Crystal record: AgGa2S3Cl (Cm)

This crystal was derived from AgGa2S3I (Cm; itself a constructed crystal) by replacing I by Cl.

r2SCAN: meta-GGA DFT (VASP), gave the structure
HSE06: hybrid DFT (VASP), at the r2SCAN geometry
PBEsol: plane-wave DFT (GPAW), relaxed for itself

Computing times, on virtual CPUs of a shared Intel Xeon server
Method | k-points | One run
r2SCAN (VASP) | 7×7×4 | not given
PBEsol (GPAW) | 7×7×4 | 2.7 min on 2 CPUs
SCAN (GPAW) | 7×7×4 | 5.6 min on 4 CPUs
DD-r2SCANH (VASP) | 4×4×2 | not given
HSE06 (VASP) | 4×4×2 | not given
One run is the wall time to compute the 7-atom cell from scratch, at fixed geometry with those k-points, plus any analysis of its bands, orbitals and charges, which differs between methods. One run of DD-r2SCANH (VASP) leaves out the run for its permittivity.

The formation energy's elemental references include the S8 molecule.

data_AgGa2S3Cl
_symmetry_space_group_name_H-M 'Cm'
_symmetry_Int_Tables_number 8
_cell_length_a 12.485
_cell_length_b 3.68
_cell_length_c 7.231
_cell_angle_alpha 90
_cell_angle_beta 99.52
_cell_angle_gamma 90
loop_
_atom_site_label
_atom_site_fract_x
_atom_site_fract_y
_atom_site_fract_z
S1 0.4474 0 0.7689
S2 0.6979 0 0.5385
S3 0.9487 0 0.319
Ga1 0.2645 0 0.7141
Ga2 0.5078 0 0.4883
Ag1 0.0068 0 0.0142
Cl1 0.2209 0 0.9966

Ag has 1 Cl at 2.70 and 3 S at 2.43 to 2.58 Å.

Band gap (eV): r2SCAN gives 1.87, HSE06 gives 2.63, PBEsol gives 1.19
Formation energy (eV/atom): r2SCAN gives −0.807, PBEsol gives −0.668
Volume per atom (Å³): r2SCAN gives 23.40, PBEsol gives 23.07
Bulk modulus (GPa): r2SCAN gives 34, PBEsol gives 32
Harmonic-mean electron mass (m_e): r2SCAN gives 0.271
Shear modulus (GPa): r2SCAN gives 16, PBEsol gives 16

In r2SCAN the gap is nearly direct; the valence edge is mainly S p and Ag d; the conduction edge is mainly Ga s and S s. AK13 in the program VASP disagrees on the harmonic-mean electron mass, giving 0.524 m_e.

At 0 K, PBEsol finds no imaginary vibration at the zone centre.